Orthorhombic Ba2Bi2S7 from first principles

Ba2Bi2S7 was modelled from Sr2Bi2O7 (Imma; itself a constructed crystal) by replacing O by S, then replacing Sr by Ba.

We optimised the atoms and lattice with plane-wave r2SCAN in VASP, keeping the symmetry. For comparison we relaxed it with PBEsol (VASP) and the machine-learned potential MACE-MPA-0.

Computing times, on virtual CPUs of a shared AMD EPYC server
Method | k-points | One run
r2SCAN (VASP) | 4×4×4 | 4.9 min on 16 CPUs
PBEsol (VASP) | 4×4×4 | 5.2 min on 8 CPUs
MACE-MPA-0 | n/a | under 1 s on 1 CPU
One run is the wall time to compute the 22-atom cell from scratch, at fixed geometry with those k-points, plus any analysis of its bands, orbitals and charges, which differs between methods.

A machine-learned potential finds that this structure, once disturbed, distorts and gains at least 55 meV per atom. In a related crystal, the density of states within 0.4 eV of E_F still moved on a denser k-mesh. The formation energy's elemental references include the S8 molecule. The density of states is a broadened average over interpolated bands, and can be 20% or more from the value at the Fermi level itself.

{"space_group": "Imma (No. 74)", "abc_angstrom": [10.561, 11.271, 10.602], "angles": [90, 90, 90], "sites": [["S", "4e", 0, 0.75, 0.0594], ["S", "8i", 0.3919, 0.25, 0.0166], ["S", "16j", 0.1306, 0.0245, 0.2293], ["Ba", "4d", 0.25, 0.25, 0.75], ["Ba", "4b", 0, 0, 0.5], ["Bi", "4c", 0.25, 0.25, 0.25], ["Bi", "4a", 0, 0, 0]]}

Formation energy (eV/atom): r2SCAN gives −0.859, PBEsol gives −0.786, MACE-MPA-0 gives −0.748
Volume per atom (Å³): r2SCAN gives 28.68, PBEsol gives 27.62, MACE-MPA-0 gives 28.76
Density of states within 0.4 eV of E_F (states/eV per atom): r2SCAN gives 0.23, PBEsol gives 0.24

It has no band gap in r2SCAN, and the states at the Fermi level are mainly S p and Bi p.

At 0 K, MACE-MPA-0 finds it unstable, with imaginary vibration at the zone centre (down to 180i cm⁻¹).